Relaxed crystal structures

MnTe (P63mc), relaxed in HSE06:
{"group": "P6_3mc", "cell": {"a": 4.513, "c": 7.369}, "sites": [["Mn", "2b", "1/3", "2/3", 0], ["Te", "2b", "1/3", "2/3", 0.3754]]}
